Relaxed point defects in TbThAl4 (P6/mmm)

Each is one defect in a periodic cell, named by the atoms that it adds and removes. Nearby atoms may have rearranged, and its site needn't be the most stable one. Unless it was free, the lattice is the bulk crystal's, which may come from another functional.

One interstitial H atom (Al36HTb9Th9), relaxed in r2SCAN with the lattice free:
55
Lattice="-6.7232 -3.8816 0 6.7232 -3.8816 0 0 -0.0001 22.9244" pbc="T T T"
Tb -0.016 -7.683 0.013
H -0.016 -5.191 0.013
Tb -2.174 -3.946 0.013
Tb 2.141 -3.946 0.013
Al -2.257 -1.31 1.702
Al 2.225 -1.31 1.702
Al -4.483 -2.613 1.81
Al -0.016 -2.585 1.81
Al 4.45 -2.613 1.81
Al -0.016 -5.191 2.014
Tb -2.285 -3.882 3.569
Tb 2.252 -3.882 3.569
Tb -0.016 -0.047 3.569
Al -0.016 -5.191 5.336
Al -4.497 -2.604 5.368
Al -0.016 -2.602 5.368
Al 4.465 -2.604 5.368
Al -2.257 -1.31 5.384
Al 2.225 -1.31 5.384
Th -2.255 -3.899 7.392
Th 2.222 -3.899 7.392
Th -0.016 -0.013 7.392
Al -0.016 -5.191 9.432
Al -4.499 -2.603 9.431
Al -0.016 -2.604 9.431
Al 4.466 -2.603 9.431
Al -2.257 -1.31 9.433
Al 2.225 -1.31 9.433
Th -2.258 -3.897 11.475
Th 2.225 -3.897 11.475
Th -0.016 -0.017 11.475
Al -0.016 -5.191 13.518
Al -4.499 -2.603 13.519
Al -0.016 -2.604 13.519
Al 4.466 -2.603 13.519
Al -2.257 -1.31 13.517
Al 2.225 -1.31 13.517
Th -2.255 -3.899 15.558
Th 2.222 -3.899 15.558
Th -0.016 -0.013 15.558
Al -0.016 -5.191 17.614
Al -4.497 -2.604 17.583
Al -0.016 -2.602 17.583
Al 4.465 -2.604 17.583
Al -2.257 -1.31 17.567
Al 2.225 -1.31 17.567
Tb -2.285 -3.882 19.381
Tb 2.252 -3.882 19.381
Tb -0.016 -0.048 19.381
Al -0.016 -5.191 20.937
Al -4.483 -2.613 21.141
Al -0.016 -2.585 21.141
Al 4.45 -2.613 21.141
Al -2.257 -1.31 21.248
Al 2.225 -1.31 21.248
